Relaxed structures from a DFT study of these cases:
- W on Ga's site with added H near the interface of amorphous SiO2 on amorphous InGaZnO4 (model 2)
- W on Ga's site near the interface of amorphous SiO2 on amorphous InGaZnO4 (model 2)

They can include metastable forms and reference structures, such as a clean host or a free molecule. Learned potentials proposed many of the starting structures, and made any amorphous part.

A periodic cell (Ga19HIn20O150Si35WZn20, charge +4), relaxed in HSE06:
246
Lattice="11 0 0 0 11 0 0 0 26.7144" pbc="T T T"
O 3.843 9.294 0.024
In 10.992 9.076 0.199
O 7.262 3.525 0.308
Zn 5.406 10.698 0.464
Zn 10.458 3.547 0.617
O 6.641 6.741 0.567
O 6.71 9.317 0.857
O 9.556 10.548 0.953
Zn 3.032 7.861 1.155
Ga 2.421 10.858 1.182
Zn 0.534 6.309 1.473
Zn 2.275 2.906 1.605
O 8.746 5.278 1.729
O 4.069 6.407 1.722
O 10.098 7.753 1.697
O 1.597 9.287 1.676
O 4.124 0.269 1.781
O 0.889 4.373 1.777
O 1.413 1.186 2.116
Zn 10.389 0.935 2.191
O 9.672 2.782 2.308
In 8.206 9.645 2.34
In 7.698 3.571 2.458
In 5.901 6.688 2.526
Ga 9.15 6.658 2.873
O 3.394 3.508 2.989
O 1.613 6.953 2.973
In 3.055 5.504 3.343
O 7.687 7.804 3.306
O 6.569 2.158 3.429
Ga 4.634 10.537 3.441
O 9.003 0.157 3.529
O 6.587 5.008 3.511
Ga 1.794 8.733 3.509
O 3.705 8.965 3.597
In 0.08 3.905 3.677
O 6.473 10.351 3.706
Zn 4.781 2.653 4.004
Zn 1.973 1.083 4.069
O 10.171 5.755 4.136
O 1.108 10.28 4.33
O 4.64 6.509 4.424
O 3.879 0.848 4.539
Ga 7.385 0.906 4.509
O 0.502 2.197 4.686
Zn 10.278 0.644 4.964
O 1.74 4.839 5.095
Zn 6.919 8.753 5.079
Ga 5.925 5.29 5.251
O 1.974 8.001 5.372
Ga 3.864 7.958 5.395
O 8.708 1.648 5.659
O 4.627 3.89 5.65
In 0.392 6.471 5.792
O 10.487 8.462 5.872
O 5.152 9.224 5.96
O 6.799 6.883 6.088
Ga 1.123 9.608 6.112
O 8.238 9.833 6.087
O 6.223 1.127 6.234
Ga 2.845 3.889 6.277
O 7.277 4.34 6.274
In 4.354 0.22 6.577
O 0.018 0.094 6.684
In 9.23 3.268 6.789
O 9.759 5.288 6.901
O 2.734 2.09 6.957
O 4.067 6.97 7.011
Zn 6.178 2.952 7.125
Ga 8.005 5.912 7.14
O 2.616 10.119 7.094
Zn 7.827 0.635 7.34
W 9.441 9.127 7.335
Ga 1.011 1.44 7.531
Zn 5.691 7.864 7.457
O 0.028 2.978 7.806
O 1.147 6.591 7.784
O 8.678 7.657 7.882
O 2.604 4.538 8.026
O 8.009 2.387 8.277
Ga 2.982 6.42 8.337
O 0.046 9.081 8.291
Zn 0.414 4.792 8.46
O 8.729 10.364 8.553
O 4.64 0.141 8.716
Zn 3.434 2.922 8.776
O 5.325 3.391 8.756
O 7.318 5.586 8.889
H 5.606 9.806 8.871
O 6.063 8.926 8.955
O 1.474 0.841 9.238
In 2.787 10.073 9.152
Ga 0.522 7.651 9.404
O 2.43 7.886 9.631
Ga 5.735 4.866 9.741
O 4.337 6.12 9.708
O 10.493 6.117 9.69
Ga 8.446 2.408 10.057
Ga 8.745 5.718 10.085
Zn 9.666 10.366 10.318
O 9.845 1.277 10.362
In 4.976 1.02 10.61
Ga 0.596 1.748 10.613
O 3.612 2.555 10.662
O 8.987 4.029 10.768
In 6.799 8.668 10.834
O 0.963 3.543 10.9
O 10.968 8.91 10.857
O 7.041 1.781 11.121
O 3.266 10.468 11.131
O 8.074 6.981 11.248
Ga 3.73 6.973 11.276
O 6.078 4.718 11.542
O 5.795 10.394 11.619
Ga 2.649 3.714 11.682
O 8.44 9.646 11.71
Zn 10.517 4.448 12.024
O 5.366 7.689 12.036
In 1.463 9.895 12.005
O 0.855 0.904 12.227
O 3.055 5.47 12.185
In 9.673 7.967 12.443
O 2.764 8.107 12.43
Zn 6.857 3.248 12.551
O 10.827 6.255 12.551
In 7.343 0.241 12.743
In 6.809 6.162 12.89
In 4.288 9.516 13.025
Zn 1.391 6.935 13.316
O 2.594 3.241 13.438
O 6.075 1.847 13.626
O 7.987 4.501 13.629
O 0.339 8.828 13.617
O 10.326 3.365 13.718
O 8.94 0.568 13.902
O 8.24 7.359 13.916
In 0.902 1.986 13.979
O 2.417 10.329 13.969
In 3.432 4.922 14.284
O 5.611 10.467 14.296
O 5.271 6.023 14.394
Si 9.124 3.942 14.677
Si 1.132 9.732 14.742
Si 5.534 0.981 14.903
O 2.144 6.382 15.093
O 0.127 10.956 15.12
Si 9.473 10.849 15.216
O 4.048 1.433 15.321
O 8.965 9.336 15.307
Si 8.166 7.961 15.428
O 4.033 8.066 15.524
O 8.36 2.837 15.551
Si 5.308 7.064 15.679
O 6.576 8.02 15.721
O 1.584 2.441 15.789
O 9.766 4.97 15.767
O 1.498 8.815 15.996
Si 2.563 7.612 16.098
O 6.515 1.114 16.177
Si 3.097 2.361 16.224
O 3.835 3.911 16.191
O 9.077 0.558 16.594
Si 7.953 1.706 16.616
O 8.81 7.156 16.636
O 5.152 6.087 16.942
Si 9.335 5.723 17.145
Si 4.649 4.645 17.464
O 2.718 7.285 17.641
O 3.135 1.923 17.751
O 5.876 3.728 17.876
O 8.159 4.932 17.898
O 7.968 2.282 18.108
O 10.491 6.009 18.225
O 0.723 0.76 18.434
Si 7.356 3.699 18.54
O 3.647 4.814 18.685
Si 1.987 1.731 18.861
Si 2.58 7.849 19.154
O 1.394 3.149 19.339
O 2.985 9.402 19.297
O 9.806 9.758 19.288
O 1.076 7.561 19.604
Si 10.841 10.996 19.572
Si 10.865 6.516 19.722
O 2.85 1.001 20.023
O 7.341 3.761 20.137
O 3.539 7.013 20.123
Si 3.819 5.438 20.177
O 9.969 1.108 20.391
Si 2.545 10.475 20.437
O 9.733 7.397 20.49
O 0.249 5.19 20.582
O 5.33 5.345 20.648
Si 9.317 8.953 20.645
O 0.954 10.366 20.579
Si 1.322 3.986 20.714
O 2.764 4.633 21.093
O 7.742 8.969 21.06
Si 6.532 4.524 21.296
Si 9.396 0.574 21.805
O 7.781 0.497 21.935
O 0.984 2.903 21.869
O 9.837 9.968 21.88
O 3.225 10.201 21.852
O 7.52 5.573 21.996
O 5.853 3.445 22.275
Si 7.306 9.966 22.279
O 5.725 9.809 22.37
Si 4.409 10.576 22.84
O 4.737 1.143 22.962
O 9.973 1.542 22.968
Si 0.393 2.282 23.202
Si 8.327 5.915 23.328
Si 5.208 2.593 23.436
O 9.686 5.019 23.36
O 8.949 7.42 23.392
O 7.912 9.727 23.806
O 1.251 1.206 24.087
O 3.862 3.26 24.112
O 0.407 3.452 24.326
O 3.968 10.02 24.296
O 1.003 5.997 24.367
Si 8.943 8.644 24.434
Si 10.794 4.922 24.495
O 6.338 2.55 24.615
O 7.406 5.588 24.593
O 3.253 7.442 24.824
O 10.326 9.222 25.002
Si 4.138 8.739 25.231
O 5.703 8.309 25.283
Si 2.185 6.371 25.394
Si 3.435 3.468 25.635
Si 1.046 1.352 25.682
O 8.264 8.054 25.836
O 2.926 4.982 25.881
O 10.158 4.977 26.014
Si 6.248 2.543 26.216
O 10.56 1.794 26.284
O 2.208 2.481 26.251
O 1.444 10.93 26.341
Zn 8.78 0.785 26.403
In 8.098 5.439 26.447
Si 6.778 8.12 26.453
O 4.691 2.961 26.581
O 6.785 1.041 26.651
O 1.498 7.131 26.677

A periodic cell (Ga19HIn20O150Si35WZn20, charge +3, net moment 1 μB), relaxed in HSE06:
246
Lattice="11 0 0 0 11 0 0 0 26.7144" pbc="T T T"
O 3.841 9.29 0.056
In 0.014 9.089 0.178
O 7.253 3.555 0.31
Zn 5.464 10.712 0.527
Zn 10.478 3.546 0.616
O 6.634 6.741 0.568
O 6.766 9.324 0.839
O 9.597 10.562 0.901
Zn 3.01 7.853 1.191
Ga 2.447 10.844 1.17
Zn 0.475 6.312 1.511
Zn 2.256 2.894 1.643
O 8.793 5.282 1.72
O 4.039 6.379 1.715
O 1.589 9.292 1.679
O 4.142 0.264 1.791
O 0.882 4.371 1.81
O 10 7.855 1.76
O 1.43 1.16 2.112
Zn 10.408 0.908 2.195
O 9.664 2.741 2.262
In 8.336 9.534 2.298
In 7.715 3.564 2.461
In 5.866 6.67 2.53
Ga 9.11 6.645 2.918
O 3.417 3.49 2.994
O 1.589 6.963 2.963
In 3.015 5.479 3.338
O 7.633 7.771 3.322
O 6.581 2.137 3.414
Ga 4.644 10.506 3.448
O 9.031 0.087 3.506
O 6.598 4.998 3.507
Ga 1.778 8.734 3.521
O 3.695 8.939 3.58
In 0.014 3.875 3.706
O 6.478 10.327 3.7
Zn 4.799 2.626 4.006
Zn 1.983 1.072 4.075
O 10.16 5.771 4.161
O 4.617 6.468 4.425
O 1.106 10.268 4.361
O 3.883 0.823 4.536
Ga 7.4 0.86 4.459
O 0.505 2.156 4.699
Zn 10.301 0.58 4.955
Zn 6.91 8.739 5.047
O 1.751 4.829 5.098
Ga 5.926 5.263 5.247
Ga 3.855 7.923 5.392
O 1.97 7.987 5.379
O 8.711 1.573 5.636
O 4.654 3.848 5.681
In 0.394 6.452 5.805
O 10.495 8.449 5.914
O 5.142 9.198 5.937
O 6.794 6.848 6.097
Ga 1.13 9.587 6.15
O 8.23 9.768 6.107
O 6.226 1.11 6.238
Ga 2.855 3.861 6.26
O 7.271 4.307 6.283
In 4.36 0.201 6.559
O 0.025 0.072 6.711
In 9.252 3.248 6.694
O 2.734 2.063 6.941
O 9.754 5.28 6.931
O 4.059 6.954 7.017
Zn 6.175 2.922 7.146
O 2.639 10.073 7.128
Ga 7.993 5.876 7.152
Zn 7.847 0.622 7.308
Zn 5.689 7.849 7.434
W 9.426 9.089 7.363
Ga 1.002 1.445 7.515
O 0.017 2.975 7.805
O 1.154 6.561 7.81
O 8.662 7.624 7.926
O 2.642 4.501 8.015
O 8.052 2.384 8.246
Ga 2.993 6.37 8.343
O 0.035 9.057 8.33
Zn 0.36 4.792 8.447
O 8.715 10.352 8.56
O 4.665 0.18 8.695
Zn 3.382 2.873 8.782
H 5.597 9.823 8.834
O 5.369 3.223 8.883
O 7.3 5.534 8.903
O 6.029 8.932 8.923
O 1.525 0.883 9.226
In 2.832 10.123 9.173
Ga 0.536 7.627 9.425
O 4.346 6.06 9.707
O 10.488 6.112 9.723
O 2.451 7.805 9.689
Ga 5.731 4.819 9.767
Ga 8.545 2.437 10.004
Ga 8.73 5.73 10.089
O 9.903 1.272 10.325
Zn 9.673 10.366 10.304
In 5.207 1.258 10.418
Ga 0.646 1.751 10.617
O 3.582 2.518 10.678
O 9.003 4.047 10.785
In 6.777 8.72 10.796
O 0.974 3.55 10.923
O 10.939 8.884 10.876
O 7.159 1.846 11.118
O 3.193 10.409 11.147
Ga 3.662 7.01 11.228
O 8.043 7.002 11.237
O 5.786 10.516 11.489
O 6.079 4.711 11.572
Ga 2.671 3.724 11.684
O 8.421 9.662 11.695
Zn 10.537 4.466 12.024
O 5.327 7.753 11.976
In 1.41 9.879 12.022
O 0.841 0.908 12.239
O 3.069 5.48 12.17
In 9.642 7.971 12.44
O 2.735 8.098 12.474
Zn 6.959 3.287 12.565
O 10.797 6.263 12.603
In 7.323 0.254 12.71
In 6.766 6.213 12.871
In 4.258 9.602 12.894
Zn 1.361 6.966 13.344
O 2.591 3.275 13.45
O 6.11 1.895 13.605
O 0.301 8.846 13.646
O 10.32 3.369 13.726
O 8.007 4.57 13.654
O 8.906 0.537 13.908
O 8.187 7.419 13.912
In 0.912 2 13.975
O 2.395 10.35 13.978
O 5.591 10.507 14.206
In 3.429 4.974 14.263
O 5.254 6.097 14.393
Si 9.134 3.968 14.686
Si 1.119 9.754 14.754
Si 5.537 1.01 14.85
O 2.131 6.401 15.112
O 0.114 10.979 15.129
Si 9.464 10.848 15.224
O 4.059 1.47 15.287
Si 8.135 7.983 15.438
O 8.987 9.329 15.376
O 8.344 2.867 15.551
O 4.005 8.106 15.587
Si 5.287 7.122 15.692
O 6.55 8.089 15.742
O 1.588 2.453 15.79
O 9.797 4.966 15.792
O 1.471 8.836 16.015
O 6.512 1.103 16.136
Si 2.535 7.632 16.119
Si 3.108 2.387 16.201
O 3.84 3.941 16.176
O 9.073 0.581 16.59
Si 7.937 1.714 16.593
O 8.736 7.116 16.627
O 5.155 6.12 16.943
Si 9.342 5.726 17.155
Si 4.657 4.672 17.445
O 3.153 1.932 17.727
O 2.659 7.28 17.662
O 5.894 3.763 17.845
O 8.218 4.905 17.953
O 7.932 2.261 18.097
O 10.505 6.081 18.211
O 0.736 0.768 18.429
Si 7.356 3.687 18.541
O 3.661 4.821 18.676
Si 2.007 1.738 18.838
Si 2.575 7.856 19.171
O 1.411 3.157 19.315
O 2.975 9.411 19.297
O 9.827 9.762 19.286
Si 10.85 0.012 19.57
Si 10.862 6.529 19.73
O 1.09 7.559 19.682
O 2.874 1.011 20.001
O 7.308 3.718 20.138
O 3.573 7.028 20.109
Si 3.824 5.449 20.166
O 9.962 1.117 20.381
Si 2.555 10.493 20.436
O 9.722 7.407 20.49
O 0.22 5.174 20.556
Si 9.319 8.966 20.644
O 0.964 10.404 20.589
Si 1.317 3.989 20.692
O 5.327 5.338 20.654
O 2.745 4.664 21.072
O 7.743 8.996 21.054
Si 6.518 4.498 21.299
Si 9.405 0.586 21.805
O 0.999 2.894 21.84
O 3.24 10.211 21.845
O 9.846 9.98 21.873
O 7.791 0.509 21.952
O 7.522 5.536 21.987
O 5.827 3.429 22.276
Si 7.315 9.977 22.291
O 5.734 9.827 22.393
Si 4.406 10.575 22.862
O 4.714 1.145 22.995
O 9.995 1.556 22.957
Si 0.419 2.29 23.19
O 9.695 5.014 23.344
Si 8.325 5.892 23.32
O 8.923 7.405 23.361
Si 5.19 2.598 23.457
O 7.933 9.718 23.805
O 1.274 1.214 24.073
O 3.851 3.281 24.124
O 0.446 3.475 24.292
O 3.949 10.003 24.303
O 0.995 6.02 24.365
Si 8.95 8.614 24.423
Si 10.802 4.926 24.484
O 6.327 2.562 24.624
O 7.413 5.558 24.587
O 3.234 7.449 24.864
O 10.353 9.149 24.972
O 5.696 8.312 25.291
Si 4.13 8.741 25.264
Si 2.157 6.38 25.421
Si 1.062 1.352 25.673
Si 3.423 3.481 25.651
O 8.261 8.017 25.815
O 2.896 4.989 25.895
O 10.162 4.968 25.997
O 10.577 1.811 26.244
Si 6.243 2.567 26.227
O 2.212 2.479 26.252
O 1.463 10.926 26.323
Zn 8.784 0.841 26.436
In 8.106 5.45 26.452
Si 6.782 8.117 26.452
O 4.687 2.986 26.588
O 6.79 1.071 26.662
O 1.447 7.129 26.7

A periodic cell (Ga20In20O150Si35Zn20), relaxed in r2SCAN:
245
Lattice="11 0 0 0 11 0 0 0 26.7144" pbc="T T T"
O 6.721 1.039 0.041
O 1.483 7.065 0.032
O 3.806 9.193 0.087
Zn 8.798 0.969 0.245
In 10.932 9 0.275
O 7.095 3.576 0.369
Zn 5.412 10.675 0.542
Zn 10.436 3.354 0.584
O 6.703 6.683 0.632
O 6.673 9.26 0.9
O 9.566 10.406 1.109
Ga 2.377 10.755 1.226
Zn 2.968 7.827 1.341
Zn 0.492 6.166 1.494
O 10.047 7.527 1.631
O 9.253 2.274 1.716
Zn 2.166 2.765 1.692
O 4.079 6.347 1.719
O 4.089 0.186 1.79
O 0.734 4.215 1.817
O 8.799 5.061 1.839
O 1.51 9.221 1.777
O 1.412 1.057 2.139
In 8.153 9.56 2.446
In 7.637 3.402 2.529
Zn 10.436 0.892 2.567
In 5.895 6.635 2.598
Ga 9.117 6.538 2.916
O 3.318 3.482 2.979
O 1.576 6.892 2.974
O 6.388 1.97 3.311
O 7.682 7.686 3.322
In 3.044 5.478 3.374
Ga 4.581 10.403 3.438
O 6.555 4.907 3.565
O 3.613 8.853 3.579
O 8.898 0.045 3.67
Ga 1.681 8.687 3.677
O 6.407 10.217 3.748
In 0.151 3.949 3.854
Zn 4.686 2.567 3.965
O 0.187 1.987 4.248
O 10.113 5.693 4.223
Zn 1.869 0.979 4.366
O 4.607 6.459 4.447
O 3.854 0.752 4.473
O 1.026 10.2 4.544
Ga 7.263 0.888 4.557
O 1.691 4.792 5.114
Zn 9.956 0.546 5.218
O 8.621 2.091 5.154
Ga 5.856 5.24 5.303
Zn 6.907 8.834 5.277
O 1.916 7.901 5.459
Ga 3.783 7.871 5.483
O 4.592 3.776 5.606
In 0.256 6.489 5.927
O 10.333 8.348 5.929
O 5.024 9.186 5.996
O 6.744 6.924 6.077
O 6.21 1.071 6.222
Ga 2.819 3.76 6.225
O 2.393 1.939 6.328
O 8.149 9.937 6.272
O 7.118 4.361 6.409
Ga 0.871 9.528 6.447
In 4.22 0.202 6.503
In 9.068 3.291 6.722
O 10.931 0.235 6.78
O 9.639 5.307 6.981
O 4.079 6.754 7.002
Zn 6.134 2.84 7.197
Ga 7.891 5.987 7.224
O 2.576 10.023 7.218
Ga 0.939 1.564 7.492
Zn 5.646 7.801 7.521
Ga 9.251 8.911 7.463
Zn 7.574 0.29 7.59
O 10.925 3.097 7.688
O 1.2 6.394 7.852
O 2.752 4.242 7.992
O 8.001 2.168 8.19
O 0.018 9.095 8.237
Ga 3.012 6.141 8.336
O 8.469 7.435 8.295
O 4.484 0.645 8.562
Zn 0.207 4.798 8.577
Zn 3.327 2.611 8.926
O 5.398 3.149 8.947
O 7.186 5.403 8.936
O 8.268 10.041 8.93
O 1.733 1.391 9.136
O 5.381 8.77 9.067
In 3.491 9.75 9.1
Ga 0.61 7.74 9.341
O 2.534 7.772 9.633
Ga 5.707 4.743 9.838
O 4.235 5.866 9.762
Ga 8.739 6.032 9.821
O 10.604 6.235 9.844
Ga 8.618 2.519 9.915
O 9.999 1.319 10.132
Zn 9.76 10.38 10.14
In 5.323 1.39 10.377
In 6.988 8.93 10.364
Ga 0.685 1.92 10.548
O 9.134 4.201 10.474
O 0.043 8.977 10.823
O 3.736 2.655 10.865
O 1.024 3.722 10.895
O 3.321 10.521 11.009
O 7.304 2.002 11.136
Ga 3.75 7.09 11.151
O 8.092 7.136 11.159
O 5.936 10.632 11.338
Ga 2.717 3.876 11.688
O 6.024 4.776 11.658
O 8.536 9.749 11.712
Zn 10.52 4.694 11.836
O 5.415 7.865 11.836
In 1.526 10.011 11.884
O 0.893 1.034 12.145
O 3.039 5.649 12.207
In 9.705 8.08 12.375
O 2.819 8.229 12.386
In 7.461 0.327 12.614
Zn 6.999 3.394 12.584
In 6.806 6.404 12.739
O 10.809 6.353 12.708
In 4.418 9.685 12.699
Zn 1.465 7.06 13.207
O 2.624 3.407 13.47
O 6.187 1.955 13.569
O 10.359 3.48 13.632
O 8.069 4.714 13.588
O 0.397 8.958 13.574
O 8.984 0.685 13.895
In 0.945 2.116 13.896
O 8.234 7.526 13.893
O 2.493 10.49 13.868
O 5.685 10.547 14.131
In 3.512 5.102 14.234
O 5.334 6.231 14.376
Si 9.188 4.079 14.599
Si 1.229 9.873 14.645
Si 5.625 1.044 14.787
O 0.208 0.082 15.065
O 2.204 6.535 15.067
Si 9.563 10.958 15.177
O 4.15 1.506 15.265
Si 8.221 8.08 15.41
O 9.045 9.451 15.372
O 8.36 2.991 15.476
Si 5.368 7.213 15.697
O 4.099 8.216 15.66
O 1.634 2.464 15.757
O 9.855 5.019 15.772
O 6.65 8.153 15.816
O 1.583 8.996 15.952
O 6.606 1.142 16.086
Si 3.163 2.42 16.139
O 3.888 3.986 16.143
Si 2.595 7.751 16.08
O 9.198 0.723 16.547
Si 8.017 1.815 16.514
O 8.881 7.223 16.596
O 5.192 6.174 16.934
Si 9.4 5.797 17.117
Si 4.69 4.719 17.408
O 2.621 7.342 17.63
O 3.199 1.961 17.681
O 5.926 3.818 17.844
O 8.232 5.024 17.932
O 8.008 2.367 18.03
O 10.563 6.087 18.209
O 0.781 0.762 18.407
Si 7.404 3.769 18.509
O 3.682 4.836 18.643
Si 2.06 1.741 18.791
Si 2.602 7.86 19.154
O 1.447 3.15 19.291
O 2.987 9.419 19.303
O 9.892 9.732 19.278
Si 10.886 0.015 19.549
Si 10.9 6.502 19.739
O 1.151 7.515 19.745
O 2.932 1.017 19.964
O 7.353 3.757 20.118
Si 3.852 5.451 20.137
O 3.652 7.04 20.051
O 9.961 1.1 20.348
Si 2.592 10.513 20.439
O 9.758 7.385 20.498
O 0.217 5.127 20.559
Si 9.364 8.95 20.643
O 0.998 10.449 20.599
Si 1.343 3.962 20.683
O 5.337 5.296 20.672
O 2.754 4.689 21.043
O 7.783 8.98 21.042
Si 6.533 4.457 21.319
Si 9.434 0.573 21.794
O 1.071 2.84 21.82
O 7.817 0.484 21.943
O 9.89 9.968 21.866
O 3.268 10.219 21.85
O 7.502 5.493 22.062
O 5.842 3.356 22.273
Si 7.343 9.948 22.295
O 5.758 9.791 22.377
O 10.038 1.556 22.919
Si 4.432 10.523 22.898
O 4.745 1.09 23.052
Si 0.48 2.247 23.186
O 9.699 4.963 23.367
Si 8.331 5.848 23.391
O 8.918 7.366 23.403
Si 5.197 2.562 23.496
O 7.959 9.681 23.793
O 1.318 1.143 24.046
O 3.836 3.24 24.128
O 0.517 3.455 24.254
O 3.974 9.904 24.314
O 0.977 5.997 24.4
Si 10.814 4.87 24.508
Si 8.962 8.587 24.468
O 6.314 2.542 24.673
O 7.448 5.517 24.676
O 3.243 7.361 24.856
O 10.388 9.068 25.003
O 5.691 8.213 25.335
Si 4.123 8.649 25.311
Si 2.155 6.326 25.461
Si 1.06 1.212 25.662
Si 3.366 3.392 25.666
O 2.853 4.905 25.917
O 8.253 8.04 25.857
O 10.175 4.862 26.02
O 10.587 1.691 26.15
O 2.169 2.382 26.243
Si 6.183 2.517 26.287
O 1.478 10.795 26.313
Si 6.78 8.063 26.509
O 4.608 2.882 26.606
In 8.137 5.35 26.562
